Relaxed surfaces of Mo3Al (Pm-3n)

Miller indices refer to the conventional cell with roughly a = 5.0 Å. A slab's termination, or an adsorbate's site, needn't be the most stable one. Unless it was free, the lattice is the bulk crystal's, which may come from another functional.

A (100) slab (12 Al and 36 Mo atoms), relaxed in r2SCAN:
48
Lattice="6.9944 0 0 0 6.9944 0 0 0 29.4174" pbc="T T F"
Mo 1.749 1.749 7.46
Al 3.558 3.558 8.406
Al 6.934 6.934 8.406
Mo 4.333 0.942 8.676
Mo 6.159 2.555 8.676
Mo 0.942 4.333 8.676
Mo 2.555 6.159 8.676
Mo 5.246 5.246 9.648
Mo 1.749 1.749 9.754
Mo 6.146 0.884 10.994
Mo 4.345 2.613 10.994
Al 6.979 3.513 11.037
Mo 2.613 4.345 10.994
Mo 0.884 6.146 10.994
Al 3.513 6.979 11.037
Mo 5.246 5.246 12.19
Mo 1.749 1.749 12.273
Mo 4.379 0.872 13.48
Mo 6.113 2.626 13.48
Al 3.502 3.502 13.466
Mo 0.872 4.379 13.48
Mo 2.626 6.113 13.48
Al 6.99 6.99 13.466
Mo 1.749 1.749 14.712
Mo 5.246 5.246 14.706
Mo 6.123 0.882 15.937
Mo 4.369 2.615 15.937
Mo 2.615 4.369 15.937
Mo 0.882 6.123 15.937
Al 3.492 0.005 15.952
Al 0.005 3.492 15.952
Mo 5.246 5.246 17.144
Mo 1.749 1.749 17.228
Al 0.016 0.016 18.38
Mo 4.381 0.848 18.423
Mo 6.111 2.649 18.423
Al 3.481 3.481 18.38
Mo 0.848 4.381 18.423
Mo 2.649 6.111 18.423
Mo 5.246 5.246 19.663
Mo 1.749 1.749 19.769
Mo 6.052 0.835 20.741
Mo 4.439 2.662 20.741
Mo 2.662 4.439 20.741
Mo 0.835 6.052 20.741
Al 3.437 0.061 21.011
Al 0.061 3.437 21.011
Mo 5.246 5.246 21.958

A (100) slab (6 Al and 18 Mo atoms), relaxed in r2SCAN with the first 8 atoms held:
24
Lattice="4.9458 0 0 0 4.9458 0 0 0 28.181" pbc="T T F"
Mo 1.236 0 12.236
Mo 3.709 0 12.236
Al 2.473 2.473 12.236
Mo 0 2.473 13.472
Al 0 0 14.709
Mo 2.473 1.236 14.709
Mo 2.473 3.709 14.709
Mo 0 2.473 15.945
Al 2.473 2.473 7.217
Mo 1.258 0 7.478
Mo 3.687 0 7.478
Mo 0 2.473 8.422
Al 0 0 9.802
Mo 2.473 1.247 9.772
Mo 2.473 3.699 9.772
Mo 0 2.473 10.96
Mo 1.23 0 17.212
Mo 3.716 0 17.212
Al 2.473 2.473 17.176
Mo 0 2.473 18.435
Mo 2.473 1.241 19.6
Mo 2.473 3.705 19.6
Al 0 0 19.796
Mo 0 2.473 20.74

A (211) slab (12 Al and 36 Mo atoms), relaxed in r2SCAN:
48
Lattice="6.9944 0 0 0 8.5664 0 0 0 25.6851" pbc="T T F"
Mo 1.006 2.212 7.526
Mo 5.988 6.495 7.526
Al 3.591 1.36 7.73
Al 3.403 5.643 7.73
Mo 5.376 3.551 7.825
Mo 1.619 7.834 7.825
Mo 6.268 0.808 8.373
Mo 0.726 5.091 8.373
Mo 2.577 3.531 9.25
Mo 4.417 7.814 9.25
Mo 1.793 0.687 9.776
Mo 5.201 4.97 9.776
Al 6.992 2.884 9.895
Al 0.003 7.167 9.895
Mo 4.349 2.149 10.312
Mo 2.646 6.433 10.312
Mo 6.129 0.735 11.317
Mo 0.866 5.019 11.317
Al 3.48 4.265 11.808
Al 3.515 8.548 11.808
Mo 1.76 2.124 11.853
Mo 5.234 6.407 11.853
Mo 6.108 3.593 12.358
Mo 0.887 7.876 12.358
Mo 4.384 2.118 13.327
Mo 2.611 6.401 13.327
Mo 1.737 3.587 13.832
Mo 5.257 7.87 13.832
Al 0.017 1.446 13.877
Al 6.977 5.729 13.877
Mo 2.632 0.692 14.368
Mo 4.363 4.976 14.368
Mo 6.143 3.562 15.373
Mo 0.852 7.845 15.373
Al 3.5 2.827 15.79
Al 3.494 7.111 15.79
Mo 5.291 0.741 15.909
Mo 1.704 5.024 15.909
Mo 0.92 2.18 16.436
Mo 6.074 6.463 16.436
Mo 2.771 0.619 17.312
Mo 4.224 4.903 17.312
Mo 5.116 2.16 17.86
Mo 1.878 6.443 17.86
Al 0.094 0.068 17.955
Al 6.9 4.351 17.955
Mo 2.491 3.499 18.159
Mo 4.503 7.782 18.159

A (210) slab (20 Al and 60 Mo atoms), relaxed in r2SCAN:
80
Lattice="4.9458 0 0 0 22.1183 0 0 0 25.6392" pbc="T T F"
Al 0 22.094 7.398
Mo 0 4.552 8.059
Mo 0 15.576 8.059
Al 2.473 3.266 8.232
Al 2.473 14.336 8.181
Mo 2.473 0.403 8.43
Mo 2.473 5.995 8.478
Mo 1.247 8.862 8.549
Mo 3.699 8.862 8.549
Mo 2.473 11.498 8.491
Mo 2.473 17.074 8.452
Mo 1.226 19.968 8.543
Mo 3.72 19.968 8.543
Mo 0 2.273 8.954
Mo 0 13.392 8.968
Al 0 6.695 9.491
Al 0 17.747 9.49
Mo 0 11.072 9.883
Mo 0 0.021 10.098
Mo 2.473 1.672 10.544
Mo 2.473 12.748 10.533
Mo 1.245 4.435 10.579
Mo 3.701 4.435 10.579
Mo 2.473 7.165 10.618
Mo 1.242 15.488 10.58
Mo 3.703 15.488 10.58
Mo 2.473 18.212 10.62
Al 2.473 9.975 10.658
Al 2.473 21.018 10.678
Mo 0 8.887 11.153
Mo 0 19.922 11.187
Al 0 2.227 11.71
Al 0 13.246 11.677
Mo 0 6.644 12.265
Mo 0 17.703 12.277
Mo 1.23 0.004 12.825
Mo 3.715 0.004 12.825
Mo 2.473 2.755 12.793
Al 2.473 5.53 12.82
Mo 2.473 8.304 12.846
Mo 1.23 11.055 12.814
Mo 3.715 11.055 12.814
Mo 2.473 13.822 12.797
Al 2.473 16.589 12.82
Mo 2.473 19.356 12.842
Mo 0 4.415 13.374
Mo 0 15.475 13.362
Al 0 8.832 13.929
Al 0 19.931 13.962
Mo 0 2.172 14.486
Mo 0 13.255 14.453
Al 2.473 1.084 14.981
Mo 2.473 3.894 15.021
Al 2.473 12.16 14.961
Mo 2.473 14.965 15.019
Mo 1.245 6.624 15.06
Mo 3.701 6.624 15.06
Mo 2.473 9.387 15.095
Mo 1.242 17.689 15.059
Mo 3.703 17.689 15.059
Mo 2.473 20.43 15.106
Mo 0 11.039 15.541
Mo 0 22.106 15.756
Al 0 4.365 16.148
Al 0 15.431 16.149
Mo 0 8.787 16.685
Mo 0 19.786 16.671
Mo 1.247 2.197 17.09
Mo 3.699 2.197 17.09
Mo 1.226 13.209 17.096
Mo 3.72 13.209 17.096
Mo 2.473 21.679 17.148
Mo 2.473 5.065 17.161
Mo 2.473 10.656 17.209
Mo 2.473 16.104 17.187
Al 2.473 7.793 17.407
Al 2.473 18.842 17.458
Mo 0 6.507 17.58
Mo 0 17.602 17.581
Al 0 11.083 18.242

A (110) slab (6 Al and 18 Mo atoms), relaxed in r2SCAN with the first 8 atoms held:
24
Lattice="4.9458 0 0 0 6.9944 0 0 0 24.1973" pbc="T T F"
Al 2.473 0 10.787
Al 0 3.497 10.787
Mo 2.473 4.372 11.662
Mo 0 6.12 11.662
Mo 1.236 1.749 12.536
Mo 3.709 1.749 12.536
Mo 0 4.372 13.41
Mo 2.473 6.12 13.41
Al 0 0.032 7.4
Al 2.473 3.465 7.4
Mo 2.473 0.842 8.173
Mo 0 2.655 8.173
Mo 1.236 5.246 9.08
Mo 3.709 5.246 9.08
Mo 0 0.941 9.91
Mo 2.473 2.557 9.91
Al 0 0.03 14.247
Al 2.473 3.467 14.247
Mo 2.473 0.886 15.294
Mo 0 2.611 15.294
Mo 1.236 5.246 15.891
Mo 3.709 5.246 15.891
Mo 0 0.753 16.793
Mo 2.473 2.744 16.793

A (111) slab (16 Al and 48 Mo atoms), relaxed in r2SCAN:
64
Lattice="6.9944 0 0 0 12.1147 0 0 0 26.0018" pbc="T T F"
Al 6.971 12.099 7.393
Mo 4.214 0.495 8.168
Mo 1.795 2.12 8.157
Mo 4.467 3.393 8.194
Mo 0.727 6.571 8.18
Mo 5.341 8.242 8.194
Mo 0.925 9.459 8.157
Al 0.027 4.053 8.672
Al 3.467 10.081 8.711
Mo 1.768 0.076 9.38
Mo 6.016 1.521 9.377
Mo 2.725 4.52 9.363
Mo 5.257 6.162 9.373
Mo 2.566 7.493 9.368
Mo 6.162 10.521 9.396
Al 3.484 2.035 10.256
Al 0.014 8.062 10.267
Mo 0.865 2.547 10.835
Mo 5.282 4.056 10.843
Mo 0.885 5.522 10.848
Mo 4.358 11.597 10.848
Mo 4.344 8.585 10.861
Mo 1.753 10.098 10.856
Al 6.987 0.009 11.526
Al 3.505 6.051 11.543
Mo 2.614 0.484 12.301
Mo 5.263 2.026 12.297
Mo 2.613 3.544 12.3
Mo 6.122 6.545 12.298
Mo 1.766 8.084 12.301
Mo 6.101 9.603 12.301
Al 0.003 4.037 12.998
Al 3.494 10.097 13.004
Mo 0.883 1.535 13.701
Mo 4.391 4.531 13.701
Mo 1.731 6.05 13.7
Mo 4.369 7.589 13.704
Mo 0.885 10.59 13.702
Mo 5.228 12.107 13.705
Al 3.505 2.01 14.476
Al 6.987 8.083 14.459
Mo 1.744 4.036 15.146
Mo 6.147 5.549 15.141
Mo 6.133 2.537 15.154
Mo 2.612 8.612 15.154
Mo 5.21 10.078 15.159
Mo 2.633 11.587 15.167
Al 3.483 6.071 15.734
Al 0.013 12.099 15.746
Mo 4.476 0.498 16.625
Mo 1.729 1.943 16.622
Mo 4.33 3.612 16.606
Mo 0.931 6.641 16.633
Mo 5.235 7.972 16.628
Mo 0.772 9.614 16.638
Al 0.03 4.053 17.291
Al 3.47 10.081 17.329
Mo 6.277 1.524 17.834
Mo 2.572 4.674 17.845
Mo 5.151 5.892 17.808
Mo 2.77 7.563 17.822
Mo 6.025 10.741 17.807
Mo 1.702 12.014 17.845
Al 3.52 2.035 18.609

A (310) slab (28 Al and 84 Mo atoms), relaxed in r2SCAN:
112
Lattice="4.9458 0 0 0 31.28 0 0 0 25.528" pbc="T T F"
Mo 1.249 28.926 7.587
Mo 3.696 28.926 7.587
Mo 2.473 16.182 7.743
Mo 2.473 0.248 7.819
Al 2.473 3.086 7.877
Mo 0 4.329 7.906
Al 2.473 18.832 7.89
Mo 0 20.041 7.901
Al 0 10.861 8.094
Al 0 26.557 8.084
Mo 0 2.047 8.534
Mo 2.473 5.757 8.49
Mo 0 17.73 8.49
Mo 2.473 21.467 8.524
Mo 1.227 8.609 8.968
Mo 3.719 8.609 8.968
Mo 1.238 24.313 9.066
Mo 3.708 24.313 9.066
Mo 2.473 11.172 9.186
Mo 0 15.347 9.182
Mo 2.473 26.945 9.223
Mo 0 30.921 9.157
Al 2.473 14.042 9.379
Al 0 6.281 9.613
Al 0 21.977 9.641
Al 2.473 29.726 9.786
Mo 0 12.923 9.912
Mo 2.473 1.207 10.006
Mo 2.473 16.861 9.958
Mo 0 28.561 10.113
Mo 1.243 3.903 10.402
Mo 3.703 3.903 10.402
Mo 1.244 19.59 10.396
Mo 3.702 19.59 10.396
Mo 2.473 6.596 10.789
Mo 0 10.559 10.782
Mo 2.473 22.289 10.829
Mo 0 26.22 10.898
Al 0 1.539 11.204
Al 2.473 9.371 11.216
Al 0 17.234 11.161
Al 2.473 25.072 11.337
Mo 2.473 12.133 11.442
Mo 0 8.211 11.575
Mo 0 23.868 11.66
Mo 2.473 27.769 11.672
Mo 1.241 14.859 11.838
Mo 3.705 14.859 11.838
Mo 1.227 30.491 12.049
Mo 3.719 30.491 12.049
Mo 2.473 17.617 12.346
Mo 2.473 1.958 12.389
Mo 0 5.867 12.367
Mo 0 21.51 12.378
Al 0 12.533 12.67
Al 2.473 4.692 12.764
Al 2.473 20.332 12.764
Al 0 28.132 12.858
Mo 2.473 7.426 13.139
Mo 0 19.154 13.15
Mo 0 3.517 13.161
Mo 2.473 23.047 13.182
Mo 1.227 10.173 13.479
Mo 3.719 10.173 13.479
Mo 1.241 25.805 13.69
Mo 3.705 25.805 13.69
Mo 2.473 12.895 13.856
Mo 0 16.796 13.868
Mo 0 1.173 13.953
Mo 2.473 28.531 14.086
Al 2.473 15.592 14.191
Al 2.473 0.013 14.312
Al 0 7.845 14.324
Al 0 23.43 14.367
Mo 0 14.444 14.63
Mo 2.473 2.788 14.739
Mo 2.473 18.376 14.699
Mo 0 30.105 14.746
Mo 1.243 5.481 15.126
Mo 3.703 5.481 15.126
Mo 1.244 21.074 15.132
Mo 3.702 21.074 15.132
Mo 0 12.103 15.415
Mo 2.473 8.177 15.522
Mo 2.473 23.803 15.57
Mo 0 27.741 15.616
Al 2.473 10.938 15.742
Al 0 3.103 15.915
Al 0 18.687 15.887
Al 2.473 26.622 16.149
Mo 2.473 13.719 16.305
Mo 0 25.317 16.346
Mo 2.473 29.492 16.342
Mo 0 9.743 16.371
Mo 1.238 16.351 16.462
Mo 3.708 16.351 16.462
Mo 1.227 0.775 16.56
Mo 3.719 0.775 16.56
Mo 2.473 3.627 17.038
Mo 0 7.337 16.994
Mo 2.473 19.197 17.004
Mo 0 22.934 17.038
Al 0 14.107 17.444
Al 0 29.803 17.434
Mo 0 5.055 17.622
Mo 0 20.623 17.627
Al 2.473 21.832 17.638
Al 2.473 6.298 17.651
Mo 2.473 9.136 17.709
Mo 2.473 24.482 17.785
Mo 1.249 11.738 17.941
Mo 3.696 11.738 17.941

A (221) slab (28 Al and 84 Mo atoms), relaxed in r2SCAN:
112
Lattice="11.0592 0 0 -4.4237 13.271 0 0 0 26.1202" pbc="T T F"
Al 1.129 0.347 7.389
Mo 5.562 12.158 7.502
Mo 8.076 5.613 7.57
Mo 7.7 0.687 7.971
Mo 5.535 7.276 7.968
Al 2.259 4.421 8.123
Mo -2.827 11 8.15
Al -0.045 11.065 8.12
Mo -0.491 4.273 8.197
Mo 5.265 4.475 8.217
Mo 2.944 11.037 8.237
Mo 9.84 1.401 8.612
Mo 7.617 8.092 8.631
Al 5.483 1.864 8.91
Mo 7.737 3.578 8.854
Mo 1.02 6.778 8.941
Al 3.268 8.446 8.896
Mo 5.526 10.213 8.875
Mo 3.282 0.23 8.963
Mo 1.045 2.215 9.4
Mo -1.156 8.817 9.42
Mo -1.591 5.885 9.683
Mo 3.926 5.853 9.707
Mo 1.683 12.483 9.682
Mo -3.857 12.486 9.78
Al 6.708 5.89 9.896
Al 4.433 12.511 9.9
Mo 1.054 9.556 10.122
Mo 3.292 2.913 10.156
Mo -1.132 11.654 10.539
Mo 7.7 1.657 10.597
Al 9.917 3.322 10.614
Mo 1.121 5.013 10.559
Mo 5.484 8.297 10.586
Al 7.719 9.938 10.614
Mo 5.523 3.677 10.992
Mo 3.302 10.28 10.994
Al 2.209 0.741 11.422
Mo 4.985 0.738 11.382
Mo 10.512 0.748 11.436
Al 0.011 7.372 11.422
Mo 2.774 7.365 11.375
Mo 8.326 7.377 11.443
Mo 7.748 4.404 11.858
Mo 5.525 11.035 11.851
Mo 1.111 3.129 12.236
Al 3.323 4.798 12.205
Mo -1.105 9.769 12.226
Al 1.095 11.429 12.187
Mo 5.53 6.474 12.253
Mo 3.299 13.105 12.264
Mo -1.102 5.167 12.662
Mo -3.325 11.796 12.656
Mo 3.875 2.228 13.033
Mo 1.656 8.861 13.029
Al 6.635 2.212 13.06
Mo 9.396 2.195 13.087
Al 4.424 8.847 13.06
Mo 7.192 8.834 13.091
Mo 1.113 5.899 13.464
Mo -1.11 12.528 13.458
Mo 1.1 1.295 13.885
Mo 5.548 4.59 13.856
Al 7.752 6.266 13.933
Mo -1.107 7.926 13.894
Mo 3.317 11.221 13.867
Al 5.525 12.897 13.915
Mo 5.523 0.02 14.262
Mo 3.323 6.659 14.269
Al 0.003 3.683 14.699
Mo 2.759 3.675 14.684
Mo 8.286 3.685 14.738
Al -2.223 10.323 14.699
Mo 0.522 10.317 14.677
Mo 6.073 10.329 14.745
Mo 7.748 0.747 15.128
Mo 5.546 7.414 15.126
Al 3.354 1.102 15.507
Mo 5.571 2.767 15.524
Al 1.128 7.757 15.506
Mo 3.363 9.398 15.534
Mo -1.08 6.041 15.581
Mo -3.333 12.681 15.562
Mo 9.979 1.51 15.964
Mo 7.793 8.138 15.998
Al 4.414 5.184 16.22
Al 2.139 11.805 16.225
Mo 1.645 5.209 16.34
Mo 7.164 5.212 16.439
Mo -0.621 11.809 16.437
Mo 4.922 11.842 16.413
Mo 1.167 2.209 16.721
Mo -1.056 8.878 16.7
Al 7.788 2.56 17.21
Mo -1.07 4.194 17.157
Mo 3.321 7.482 17.245
Al 5.579 9.249 17.224
Mo -3.232 10.917 17.18
Mo 5.534 0.846 17.266
Mo 3.431 3.023 17.508
Mo 1.23 9.602 17.49
Mo 2.702 0.15 17.923
Mo 5.903 6.657 17.883
Mo 3.582 13.22 17.903
Al 11.012 0.002 17.997
Al -2.167 6.629 18
Mo 0.615 6.694 17.971
Mo 5.571 3.737 18.15
Mo 3.313 10.418 18.152
Mo 0.771 12.081 18.55
Mo 3.285 5.537 18.618
Al 1.082 4.076 18.731

A (321) slab (16 Al and 48 Mo atoms), relaxed in r2SCAN with the first 24 atoms held:
64
Lattice="8.5664 0 0 2.8555 10.6842 0 0 0 24.8241" pbc="T T F"
Mo 4.997 5.533 10.925
Mo 3.569 8.204 10.925
Mo 7.853 1.908 11.255
Mo 9.28 7.25 11.255
Al 5.711 9.921 11.255
Al 9.994 9.921 11.255
Mo 4.997 0.954 11.586
Mo 3.569 3.625 11.586
Mo 2.142 1.717 12.247
Mo 9.28 4.388 12.247
Mo 6.425 3.434 12.577
Al 2.855 6.105 12.577
Al 7.139 6.105 12.577
Mo 7.853 8.776 12.577
Mo 4.997 7.822 12.908
Mo 3.569 10.493 12.908
Mo 6.425 0.572 13.569
Mo 10.708 8.585 13.569
Al 4.283 2.289 13.899
Al 8.566 2.289 13.899
Mo 4.997 4.961 13.899
Mo 6.425 10.303 13.899
Mo 2.142 4.007 14.23
Mo 9.28 6.678 14.23
Al 4.191 0.016 7.308
Al 0.056 0.162 7.415
Mo 5.065 2.557 7.471
Mo 2.157 1.915 7.65
Mo 6.491 7.905 7.595
Mo 9.411 4.38 7.805
Mo 6.364 5.168 8.312
Mo 7.919 2.624 8.364
Al 4.17 6.84 8.505
Mo 3.668 4.044 8.631
Al 8.661 6.861 8.613
Mo 4.991 9.479 8.631
Mo 6.443 0.631 8.97
Mo 10.664 8.736 8.968
Mo 3.525 1.322 9.587
Mo 7.888 9.34 9.561
Mo 2.139 5.687 9.917
Mo 0.741 0.368 9.981
Al 1.432 3.048 10.001
Al 5.722 3.055 9.984
Mo 6.417 7.428 10.235
Mo 7.82 4.81 10.262
Mo 6.442 7.395 14.896
Mo 7.9 4.749 14.975
Al 4.257 9.186 15.123
Al 8.536 9.19 15.239
Mo 2.125 1.209 15.324
Mo 3.566 6.545 15.28
Mo 6.415 2.774 15.476
Mo 7.894 0.205 15.628
Mo 4.931 0.963 16.111
Mo 3.568 3.49 16.152
Mo 10.636 8.154 16.411
Mo 9.172 2.743 16.452
Al 5.746 5.207 16.595
Al 1.56 5.343 16.639
Mo 7.947 6.999 16.708
Mo 6.308 9.658 16.748
Mo 5.026 7.733 17.198
Mo 3.895 10.605 17.307
